Relaxed structures from a DFT study of a free-standing (112) film of 8 cation layers cut from tetragonal (P42/nmc) HfO2; indexed on a 3.6 × 3.6 × 5.2 Å cell, at -1.5% biaxial strain, bare

They can include metastable forms, forms that only their symmetry keeps from distorting, and reference structures, such as a clean host or a free molecule. Many lattices were held, and may come from another functional. Learned potentials proposed many of the starting structures, and made any amorphous part.

A bulk crystal (HfO2), relaxed in r2SCAN+rVV10 with the lattice of the film's plane held:
{"group": "C2/c", "cell": {"a": 5.055, "b": 4.966, "c": 5.162, "beta": 91.9}, "sites": [["Hf", "4e", 0, 0.257, 0.25], ["O", "8f", 0.25, 0.4996, 0.0481]]}

A film (16 Hf and 32 O atoms), relaxed in r2SCAN+rVV10:
48
Lattice="4.9664 0 0 0 7.1041 0 0 0 28.6" pbc="T T F"
O 2.992 5.603 7.022
O 0.633 1.432 7.393
Hf 2.098 0.164 7.849
O 3.046 2.205 7.836
Hf 2.158 4.063 7.923
O 0.781 5.686 8.024
Hf 4.626 1.899 9.08
O 3.494 0.027 9.37
O 0.733 3.588 9.39
O 3.2 4.356 9.602
O 1.041 0.45 9.827
Hf 4.854 5.581 9.789
O 3.599 2.072 10.93
Hf 2.432 0.471 11.37
O 1.182 5.408 11.351
Hf 2.557 3.834 11.566
O 3.683 5.9 11.666
O 1.34 2.25 11.881
O 3.988 3.759 12.981
O 1.461 0.125 13.242
Hf 0.053 5.72 13.214
O 3.936 0.657 13.401
Hf 0.247 2.233 13.566
O 1.447 4.181 13.64
Hf 2.729 0.431 15.033
O 3.93 5.588 14.96
O 1.453 2.008 15.2
O 3.945 2.541 15.358
Hf 2.535 4.049 15.386
O 1.503 6.01 15.618
O 3.821 0.415 16.719
O 1.198 3.869 16.934
Hf 0.072 5.935 17.034
Hf 4.914 2.193 17.229
O 3.662 4.363 17.25
O 1.113 0.593 17.671
O 3.523 2.216 18.773
Hf 2.368 4.189 18.811
O 0.713 5.412 18.998
O 1.009 2.638 19.23
O 3.214 6.182 19.211
Hf 2.141 0.768 19.52
O 3.261 4.083 20.576
Hf 4.638 5.709 20.678
O 0.564 0.461 20.765
Hf 4.579 2.503 20.75
O 3.117 1.231 21.208
O 0.504 4.169 21.578

A film (16 Hf and 32 O atoms), relaxed in r2SCAN+rVV10:
48
Lattice="4.9664 0 0 0 7.1041 0 0 0 29.3" pbc="T T F"
O 1.933 1.757 7.009
O 3.503 5.207 7.816
O 1.049 6.073 7.871
Hf 2.591 0.181 8.046
Hf 2.637 3.357 8.02
O 3.969 1.889 8.294
O 1.014 3.471 9.116
Hf 0.036 5.325 9.339
O 1.569 0.806 9.754
O 3.918 7.008 9.884
Hf 4.847 1.934 10.065
O 3.63 3.778 10.092
O 1.419 5.4 10.954
Hf 2.398 0.088 11.499
O 1.086 2.53 11.745
O 3.613 1.782 11.786
Hf 2.58 3.914 11.884
O 3.59 5.749 12.293
O 1.03 0.167 12.992
Hf 0.078 2.07 13.469
O 1.268 4.32 13.646
O 3.71 3.628 13.691
Hf 4.826 5.797 13.901
O 3.857 0.59 14.29
O 1.373 2.076 15.011
Hf 2.343 3.973 15.398
O 1.227 6.143 15.607
O 3.753 5.448 15.654
Hf 2.561 0.597 15.831
O 3.514 2.499 16.309
O 1.106 4.023 17.006
Hf 0.098 5.858 17.415
O 1.128 0.882 17.515
O 3.568 0.135 17.554
Hf 4.882 2.579 17.801
O 3.904 4.371 18.348
Hf 2.364 0.731 19.235
O 1.146 5.991 19.209
O 1.435 2.762 19.414
O 4.051 1.861 19.545
Hf 2.52 4.444 19.962
O 3.496 6.299 20.186
O 1.484 0.776 21.005
Hf 0.107 2.484 21.254
Hf 0.153 6.411 21.281
O 3.534 3.698 21.431
O 1.02 4.562 21.485
O 4.416 0.908 22.291

A film (16 Hf and 32 O atoms), relaxed in r2SCAN+rVV10 with its symmetry held:
48
Lattice="4.9664 0 0 0 7.1041 0 0 0 27" pbc="T T F"
O 1.301 2.031 6.983
O 3.665 5.583 6.983
O 3.704 2.225 7.217
O 1.262 5.777 7.217
Hf 2.446 0.373 7.356
Hf 2.52 3.925 7.356
Hf 4.952 2.138 8.786
Hf 0.014 5.69 8.786
O 3.755 0.246 8.869
O 1.211 3.798 8.869
O 1.28 0.507 9.055
O 3.687 4.059 9.055
O 3.799 2.041 10.59
O 1.168 5.593 10.59
Hf 2.495 0.438 10.832
Hf 2.472 3.99 10.832
O 1.315 2.297 10.961
O 3.652 5.849 10.961
O 1.235 0.267 12.445
O 3.732 3.819 12.445
Hf 0.021 2.201 12.551
Hf 4.945 5.753 12.551
O 3.702 0.593 12.733
O 1.264 4.145 12.733
O 1.219 2.072 14.267
O 3.747 5.624 14.267
Hf 2.504 0.464 14.449
Hf 2.462 4.016 14.449
O 3.718 2.398 14.555
O 1.249 5.95 14.555
O 3.798 0.368 16.039
O 1.168 3.92 16.039
Hf 0.012 2.227 16.168
Hf 4.955 5.779 16.168
O 1.315 0.624 16.41
O 3.651 4.176 16.41
O 3.763 2.159 17.945
O 1.204 5.711 17.945
O 1.272 2.42 18.131
O 3.694 5.972 18.131
Hf 2.469 0.527 18.214
Hf 2.498 4.079 18.214
Hf 4.929 2.292 19.644
Hf 0.037 5.844 19.644
O 1.221 0.44 19.783
O 3.746 3.992 19.783
O 3.784 0.634 20.017
O 1.182 4.186 20.017

A film (16 Hf and 32 O atoms), relaxed in r2SCAN+rVV10:
48
Lattice="4.9664 0 0 0 7.1041 0 0 0 28.2" pbc="T T F"
O 3.248 5.655 7.024
O 1.014 1.796 7.4
O 3.401 2.239 7.707
Hf 2.327 0.279 7.805
Hf 2.407 4.059 7.818
O 1.015 5.733 7.901
Hf 4.871 2.086 9.076
O 3.72 0.137 9.3
O 3.653 4.204 9.447
O 1.18 3.672 9.479
O 1.264 0.567 9.671
Hf 0.147 5.698 9.674
O 4.018 2.05 11.057
O 1.589 5.611 11.076
Hf 2.623 0.414 11.32
Hf 2.677 3.914 11.338
O 4.001 5.897 11.519
O 1.631 2.251 11.721
O 1.337 0.174 12.987
O 3.886 3.827 12.983
Hf 0.139 2.204 13.055
O 3.792 0.615 13.305
O 1.376 4.19 13.326
Hf 0.013 5.722 13.327
Hf 2.465 0.501 14.872
O 1.103 2.034 14.873
O 3.653 5.608 14.894
Hf 2.339 4.02 15.144
O 3.56 2.397 15.216
O 1.142 6.049 15.212
O 0.847 3.972 16.478
O 3.443 0.327 16.681
Hf 4.767 2.309 16.861
Hf 4.821 5.81 16.878
O 0.889 0.613 17.123
O 3.426 4.174 17.143
Hf 2.331 0.526 18.525
O 1.214 5.657 18.529
O 1.299 2.551 18.72
O 3.792 2.019 18.753
O 3.724 6.086 18.899
Hf 2.574 4.137 19.123
O 1.463 0.491 20.298
Hf 0.071 2.164 20.381
Hf 0.151 5.945 20.394
O 4.043 3.985 20.492
O 1.464 4.428 20.801
O 4.197 0.568 21.176
